Relaxed structures: LaTi on amorphous Al2O3

The learned potential PET-MAD made the oxide and the electrode by melting and quenching. DFT then relaxed the atoms toward forces of 0.1 eV/Å.

A periodic stack of oxide and electrode (Al58La22O87Ti22), relaxed in r2SCAN:
189
Lattice="10.5 0 0 0 10.5 0 0 0 26.7039" pbc="T T T"
Al 3.097 5.755 0.219
O 6.441 3.168 0.255
O 9.204 4.552 0.342
Al 0.611 0.39 0.467
O 4.28 1.14 0.545
Al 6.04 1.478 0.516
O 6.514 5.656 0.453
O 3.791 4.019 0.553
Al 3.105 2.444 0.812
O 1.971 9.725 0.803
Al 3.815 9.896 0.768
O 1.373 5.889 1.034
Al 5.98 7.328 1.049
Al 1.388 7.826 1.045
Al 7.551 4.35 1.06
O 10.036 8.067 1.294
O 4.318 6.614 1.415
Al 10.386 5.159 1.528
O 5.222 9.196 1.642
O 10.472 1.013 2.008
O 6.47 1.069 2.2
O 2.669 2.325 2.54
O 6.945 7.442 2.539
O 9.222 6.003 2.598
O 0.476 3.939 2.662
O 2.233 7.874 2.685
O 8.384 9.621 2.696
Al 6.57 9.78 2.727
O 7.632 3.808 2.766
Al 8.786 7.812 2.811
Al 0.906 2.249 2.9
Al 3.585 6.679 3.023
Al 6.796 2.332 3.415
O 2.952 5.094 3.397
Al 9.561 0.341 3.487
Al 3.49 3.437 3.744
Al 8.456 5.058 3.919
Al 1.293 8.246 4.115
O 8.161 1.431 4.215
Al 1.1 4.833 4.171
O 5.126 2.72 4.274
Al 6.465 7.277 4.292
O 10.497 9.461 4.324
O 0.407 1.517 4.407
O 4.598 7.157 4.435
O 6.268 9.205 4.394
O 8.375 7.431 4.592
O 0.982 6.554 4.658
O 6.883 5.443 4.786
O 2.087 3.459 4.929
O 9.868 4.57 4.888
O 2.206 8.544 5.561
Al 1.406 2.005 5.837
Al 8.085 1.554 6.011
Al 3.772 7.801 5.967
Al 5.06 2.288 6.116
Al 6.227 9.65 6.099
O 6.341 0.979 6.232
Al 0.044 9.839 6.166
Al 6.992 4.677 6.422
Al 1.207 6.962 6.437
Al 8.616 7.47 6.367
O 3.368 1.884 6.538
O 8.184 3.276 6.478
O 9.225 0.419 6.633
O 1.345 0.406 6.744
Al 9.792 4.322 6.671
O 10.278 8.118 6.692
O 4.815 8.896 6.796
O 5.52 3.808 6.922
O 2.912 6.564 6.91
O 7.389 8.583 6.926
O 0.47 2.96 7.016
O 8.384 5.769 7.005
O 0.532 5.54 7.3
Al 2.848 0.581 7.834
La 2.695 4.365 7.827
La 10.307 1.471 8.889
La 6.098 8.376 9.115
La 9.818 6.062 9.573
La 6.464 4.045 9.806
La 2.332 8.407 9.858
La 3.789 1.18 10.745
La 9.767 9.161 11.238
La 7.301 0.97 11.308
La 0.972 3.414 11.418
La 4.082 5.928 11.468
Ti 7.454 6.539 11.677
Ti 8.688 4.29 12.268
Ti 1.017 6.944 12.523
Ti 3.189 8.919 12.744
Ti 1.538 0.464 12.806
Ti 6.451 2.89 13.063
Ti 9.425 1.55 13.198
La 6.51 8.722 13.248
La 3.202 3.679 13.86
Ti 9.018 6.824 13.933
Ti 4.215 0.803 14.13
Ti 6.791 5.28 14.077
Ti 9.999 9.589 14.449
La 4.074 6.816 14.615
La 0.313 4.462 14.701
Ti 7.169 0.794 14.88
Ti 0.8 1.454 15.24
Ti 8.283 3.142 15.239
Ti 0.907 7.255 15.203
Ti 2.343 9.628 15.271
Ti 5.514 3.078 15.452
Ti 7.862 8.605 16.013
Ti 5.202 9.706 16.119
Ti 9.216 0.584 16.713
La 6.037 6.149 17.158
La 3.158 1.222 17.427
Ti 10.321 2.782 17.649
La 9.146 5.616 17.618
La 0.276 8.694 17.553
La 2.458 5.11 17.716
Ti 3.451 8.422 17.669
La 6.85 2.357 17.951
O 4.207 6.946 18.619
La 6.653 9.588 19.317
Al 10.041 0.69 19.444
O 0.422 2.279 19.525
O 6.755 7.181 19.766
O 2.443 4.317 19.855
O 0.501 9.601 19.998
O 6.065 2.782 20.243
Al 6.572 4.507 20.186
Al 0.687 6.312 20.175
Al 5.001 6.981 20.184
Al 2.256 9.055 20.224
O 4.965 5.269 20.588
O 9.659 7.246 20.604
Al 1.032 3.323 20.824
Al 7.964 6.919 21.039
O 2.002 7.334 20.992
O 9.326 0.477 21.122
O 4.877 8.469 21.079
Al 3.641 4.161 21.186
Al 9.728 9.072 21.181
O 6.641 0.349 21.376
O 0.491 4.981 21.388
O 2.482 2.731 21.655
O 7.4 5.361 21.741
Al 5.91 1.928 21.817
O 8.029 8.568 21.767
O 2.612 9.818 21.863
O 10.268 2.886 22.332
Al 8.961 1.708 22.362
O 4.752 3.252 22.428
Al 4.363 9.404 22.476
O 7.44 2.657 22.604
O 3.295 5.259 22.637
Al 2.44 6.767 22.61
O 4.573 0.74 22.714
O 0.033 9.087 22.742
Al 7.287 9.867 22.666
Al 3.345 1.962 22.958
Al 0.065 4.648 23.088
Al 1.444 10.085 23.144
Al 7.366 4.331 23.226
O 3.55 7.95 23.446
O 0.911 6.439 23.503
O 8.431 0.389 23.615
O 6.019 9.236 23.703
O 1.778 1.178 23.757
Al 4.27 4.437 23.885
O 8.928 4.747 23.964
Al 0.194 7.93 24.105
O 6.041 4.411 24.433
O 3.331 2.991 24.493
O 1.521 9.093 24.64
O 0.695 3.942 24.727
Al 1.683 2.508 24.918
Al 3.054 8.345 25.073
O 9.44 7.672 25.194
Al 8.495 0.765 25.341
Al 9.548 3.924 25.414
O 4.085 5.527 25.398
Al 6.079 9.372 25.448
O 9.128 2.298 25.544
O 4.343 9.286 25.851
O 6.805 0.463 25.961
Al 5.427 4.558 26.197
O 9.609 10.238 26.333
O 2.481 7.394 26.379
O 1.612 1.871 26.607
O 7.085 8.339 26.562
Al 8.969 8.526 26.576

A periodic stack of oxide and electrode (Al58La22O87Ti22), relaxed in r2SCAN:
189
Lattice="10.5 0 0 0 10.5 0 0 0 27.4115" pbc="T T T"
O 1.675 4.737 0.098
O 0.069 7.198 0.129
O 5.289 2.286 0.185
O 6.147 10.16 0.238
Al 6.081 8.425 0.333
O 4.475 5.185 0.507
O 7.378 4.079 0.674
O 7.829 7.981 0.711
O 1.203 1.511 0.783
Al 5.692 3.926 0.821
Al 1.241 3.248 1.055
Al 6.119 1.049 1.236
Al 2.912 5.209 1.34
O 4.872 7.932 1.435
O 0.261 9.333 1.645
Al 8.457 3.224 1.697
O 7.819 1.489 1.768
O 10.213 3.728 1.796
O 2.747 3.564 2.065
O 1.98 6.482 2.117
Al 0.551 7.684 2.06
Al 1.026 0.279 2.209
Al 8.073 7.563 2.434
O 4.953 1.216 2.62
O 9.581 6.658 2.568
O 5.463 3.856 2.665
O 2.522 0.196 3.033
Al 8.563 0.336 2.951
Al 4.038 2.771 3.034
O 6.688 6.572 2.998
Al 5.068 7.407 3.034
Al 9.927 4.988 3.12
O 8.318 4.193 3.244
O 10.221 0.88 3.3
O 8.104 9.112 3.356
Al 6.708 4.855 3.522
Al 4.114 10.376 3.526
O 4.003 6.185 3.808
Al 2.11 6.472 3.95
O 1.093 7.946 3.94
O 4.923 8.851 4.005
O 0.759 5.219 4.249
O 8.057 1.051 4.478
O 3.442 2.86 4.71
Al 9.833 1.056 5.149
O 4.564 0.362 5.173
Al 8.189 8.956 5.233
O 6.638 4.931 5.256
O 9.806 9.732 5.535
O 0.5 2.284 5.637
Al 4.183 6.017 5.632
O 8.152 7.305 5.631
Al 0.742 8.62 5.56
O 2.429 6.319 5.736
Al 4.369 1.879 5.914
Al 5.092 9.252 5.906
Al 2.06 2.979 6.025
Al 7.309 1.139 6.067
Al 0.661 5.643 6.097
O 6.878 9.853 6.135
O 9.493 4.814 6.236
Al 7.986 5.735 6.287
O 4.827 7.505 6.31
O 2.093 9.447 6.263
O 6.012 2.342 6.377
O 8.846 1.716 6.707
Al 5.999 4.115 6.744
O 4.361 4.617 6.664
O 0.377 7.317 6.779
O 2.991 1.783 6.975
Al 9.982 3.18 7.049
O 1.332 4.249 7.008
Al 2.598 0.086 7.526
O 4.366 9.799 7.558
O 7.159 4.995 7.694
La 3.035 7.65 7.959
La 10.213 8.461 9.063
La 6.028 10.019 9.352
La 9.673 1.416 9.846
La 0.724 4.489 9.778
La 7.646 4.639 10.003
La 2.491 0.678 10.611
La 4.032 4.494 10.655
La 5.59 7.489 11.444
Ti 1.987 7.012 11.487
La 9.082 7.098 11.842
Ti 8.463 10.133 12.101
La 5.993 1.913 12.263
Ti 0.732 9.47 12.741
La 9.171 3.728 12.849
La 3.907 9.755 12.897
Ti 1.765 4.562 12.995
Ti 1.361 1.681 13.25
Ti 5.96 4.769 13.428
Ti 3.562 6.358 13.708
Ti 0.879 6.951 14.103
Ti 3.7 3.25 14.291
Ti 9.257 8.741 14.413
Ti 6.852 10.128 14.36
Ti 9.254 0.928 14.455
La 6.143 7.436 15.04
Ti 1.087 2.994 15.304
Ti 3.161 1.041 15.515
Ti 0.779 10.459 15.51
Ti 2.833 8.459 15.641
La 6.79 2.405 15.913
La 9.137 5.463 16.199
Ti 2.031 5.696 16.208
La 5.191 4.91 16.791
Ti 0.655 7.84 16.986
La 8.469 9.366 17.229
Ti 2.21 10.123 17.849
La 5.126 10.432 17.767
La 10.089 2.05 18.047
La 3.048 3.089 18.07
Ti 2.946 7.46 18.34
Ti 0.759 5.827 18.988
Al 7.013 3.109 19.2
Ti 0.632 8.283 19.772
O 8.668 2.91 19.945
La 6.338 6.948 20.167
O 5.613 9.847 20.159
Al 2.132 1.028 20.25
O 4.005 7.381 20.286
O 5.969 2.306 20.633
Al 4.005 9.204 20.715
O 3.12 2.652 20.844
O 1.62 5.002 20.836
Al 6.441 0.633 21.038
O 0.647 2.118 20.971
Al 2.571 6.512 20.992
O 0.04 9.771 21.146
O 8.214 0.6 21.192
Al 9.352 2.021 21.276
Al 9.212 6.571 21.344
O 8.229 8.133 21.365
Al 4.669 3.168 21.525
O 2.784 10.313 21.453
Al 1.697 3.445 21.579
O 5.115 4.863 21.558
O 7.701 5.617 21.627
O 1.528 7.839 21.584
Al 8.963 9.627 21.866
Al 1.379 9.572 22.326
O 4.723 8.668 22.402
O 5.931 0.547 22.711
Al 6.445 5.036 22.691
O 10.03 6.268 22.92
O 2.884 6.375 22.902
O 9.547 2.456 23.004
O 4.433 2.825 23.314
Al 1.174 6.94 23.328
O 1.146 0.462 23.412
O 1.754 3.336 23.403
Al 4.264 7.303 23.436
O 6.873 3.491 23.466
O 9.137 10.025 23.577
O 5.906 6.465 23.735
O 0.927 8.587 23.81
Al 5.16 9.798 23.821
Al 5.926 1.916 23.876
Al 0.594 2.029 23.851
Al 8.383 2.961 24.254
Al 3.238 3.481 24.505
Al 9.601 5.814 24.604
O 6.691 9.104 24.582
O 3.967 8.605 24.728
Al 0.156 9.967 24.718
O 7.531 1.5 24.827
O 5.024 0.758 24.943
Al 7.996 10.281 24.888
O 0.803 6.146 25.012
Al 6.822 7.382 24.964
O 9.096 4.267 25.051
O 3.883 4.954 25.215
O 8.498 7.007 25.431
O 0.249 1.481 25.481
O 2.92 2.255 25.848
O 9.176 9.576 26.018
O 1.338 9.724 26.036
Al 2.912 8.956 26.149
Al 4.333 1.266 26.442
Al 4.309 6.137 26.402
O 5.76 7.216 26.384
Al 1.653 0.947 26.515
Al 1.281 6.279 26.668
O 2.846 7.192 26.694
Al 9.154 8.037 26.873
O 3.352 10.467 27.029

A periodic stack of oxide and electrode (Al58La22O87Ti22), relaxed in r2SCAN:
189
Lattice="10.5 0 0 0 10.5 0 0 0 26.844" pbc="T T T"
O 4.589 2.742 0.076
Al 3.743 1.17 0.228
O 7.968 9.74 0.165
Al 2.33 5.493 0.546
O 5.698 7.441 0.481
O 4.967 10.283 0.627
Al 6.135 3.125 0.801
Al 4.226 8.556 0.774
Al 9.722 9.679 0.815
O 8.635 3.591 1.016
O 0.656 5.223 1.038
O 1.255 9.394 1.025
Al 6.642 10.389 1.103
O 9.863 0.892 1.237
O 6.999 1.637 1.222
Al 9.389 5.289 1.239
O 3.015 7.007 1.213
Al 1.262 1.048 1.617
O 8.211 6.576 1.555
Al 6.474 6.318 1.705
O 5.749 4.638 1.784
O 3.126 1.248 2.002
Al 8.67 2.031 1.962
O 2.766 4.415 1.952
O 9.63 8.676 2.269
Al 1.048 4.285 2.626
O 4.102 8.785 2.582
O 6.876 9.425 2.617
O 0.673 2.509 2.708
Al 0.816 8.894 2.717
Al 4.258 4.585 2.822
Al 3.222 7.317 2.936
Al 8.11 8.018 2.959
O 9.854 4.82 3.073
O 1.013 0.027 3.228
O 6.662 6.922 3.378
Al 3.711 1.608 3.597
O 8.13 1.844 3.609
Al 5.384 9.404 3.644
O 4.251 6.13 3.67
O 1.632 7.612 3.689
O 5.198 0.667 3.957
O 4.356 3.275 3.98
Al 0.624 1.411 4.204
O 1.721 4.866 4.363
Al 6.804 1.329 4.64
O 8.729 8.324 4.609
O 2.315 1.818 4.697
Al 9.626 4.593 4.801
Al 5.686 6.716 4.877
Al 1.341 6.485 5.129
O 5.122 8.426 5.062
O 0.207 3.137 5.437
Al 2.016 3.437 5.405
O 10.116 0.625 5.493
O 8.138 4.364 5.537
O 10.123 6.198 5.512
Al 8.926 9.794 5.631
O 7.315 10.48 5.646
Al 4.789 3.647 5.733
O 6.149 2.507 5.838
O 5.324 5.282 5.91
Al 8.719 7.228 6.101
O 6.965 7.01 6.261
O 3.26 3.506 6.596
O 2.094 6.898 6.609
Al 10.164 1.964 6.702
Al 7.459 3.342 6.732
O 9.212 8.724 7.026
La 5.915 9.132 7.284
O 8.659 2.3 7.457
Al 6.106 5.882 7.577
Al 3.324 7.086 7.931
O 0.795 1.717 7.957
O 6.739 4.248 8.035
La 0.275 7.278 8.554
La 2.407 2.917 8.949
La 9.359 0.635 9.417
La 8.954 4.453 9.498
La 5.692 3.221 10.358
La 7.593 8.037 10.445
La 4.872 6.645 10.485
La 5.296 0.059 10.991
La 1.84 8.863 11.138
Ti 1.19 5.479 11.285
Ti 9.772 6.876 11.884
Ti 7.556 4.822 12.008
Ti 8.012 1.75 12.098
La 0.539 2.145 12.148
Ti 9.252 9.937 12.505
La 3.298 4.137 12.937
La 3.869 7.667 13.449
Ti 9.459 4.522 13.563
Ti 6.681 2.778 13.725
La 3.312 0.683 13.934
Ti 6.696 10.383 13.987
La 7.921 7.309 14.093
Ti 0.939 6.093 14.164
Ti 5.925 5.16 14.377
La 0.749 8.886 15.003
La 9.173 1.113 15.491
Ti 4.797 2.924 15.599
Ti 3.514 5.481 15.59
Ti 4.937 9.054 15.902
La 1.16 3.551 16.08
Ti 7.706 8.855 16.529
Ti 6.331 0.743 16.685
La 7.669 4.129 16.914
Ti 9.65 6.376 17.094
Ti 5.719 6.693 17.081
O 10.109 4.352 17.698
La 2.573 7.304 17.755
La 3.033 0.63 17.938
Ti 4.162 4.182 17.885
Ti 10.183 8.927 17.911
Ti 5.772 9.235 18.455
Ti 8.221 10.44 18.547
Ti 7.935 7.55 18.94
O 3.213 2.923 18.99
Al 10.279 4.34 19.433
O 0.983 8.337 19.58
La 5.99 2.135 19.66
Al 5.316 6.125 19.682
Al 10.344 6.939 19.752
O 0.481 2.753 20.017
O 0.976 5.518 20.12
Al 2.222 2.521 20.395
O 8.631 0.809 20.454
O 8.852 3.902 20.545
O 2.386 0.805 20.6
O 6.857 6.067 20.696
Al 9.522 2.229 20.891
O 9.044 7.533 20.89
Al 8.949 9.479 20.917
O 3.939 6.282 21.071
Al 3.965 0.15 21.205
Al 1.486 8.744 21.198
O 3.201 8.954 21.223
Al 2.31 5.596 21.397
O 4.596 1.851 21.595
Al 7.632 4.737 21.597
O 2.441 3.765 21.656
Al 7.487 7.367 21.901
O 0.102 9.619 21.919
O 6.751 3.372 22.125
O 1.456 7.109 22.07
Al 4.16 7.762 22.111
O 5.866 7.929 22.372
O 7.888 9.178 22.371
O 9.653 2.138 22.668
Al 5.62 2.326 22.921
O 8 5.906 22.931
O 4.57 10.161 22.922
Al 6.282 9.627 23.097
Al 2.862 3.619 23.365
O 6.771 1.032 23.503
O 2.567 5.383 23.486
Al 10.393 9.34 23.64
Al 0.992 6.465 23.712
Al 8.465 1.343 23.815
O 10.398 5.007 23.765
O 3.587 7.863 23.794
Al 10.396 3.261 23.873
O 10.075 7.594 23.89
O 4.491 3.295 24.01
O 1.561 2.571 24.124
Al 8.957 6.217 24.423
O 9.055 10.272 24.399
Al 4.058 9.512 24.588
O 1.3 9.92 24.631
Al 3.363 6.396 24.819
O 5.834 9.06 24.858
O 9.06 2.645 24.966
O 5.147 5.984 25.018
Al 1.942 1.052 25.083
O 7.782 7.434 25.147
O 3.651 0.683 25.232
O 1.663 6.941 25.38
Al 6.073 7.396 25.503
Al 8.504 8.975 25.529
Al 4.83 4.15 25.584
O 3.232 4.929 26.011
O 9.061 5.335 26.02
O 6.598 3.849 26.065
Al 8.344 3.779 26.095
Al 1.451 8.63 26.125
O 3.298 8.767 26.137
O 10.104 8.698 26.233
O 1.834 1.411 26.789
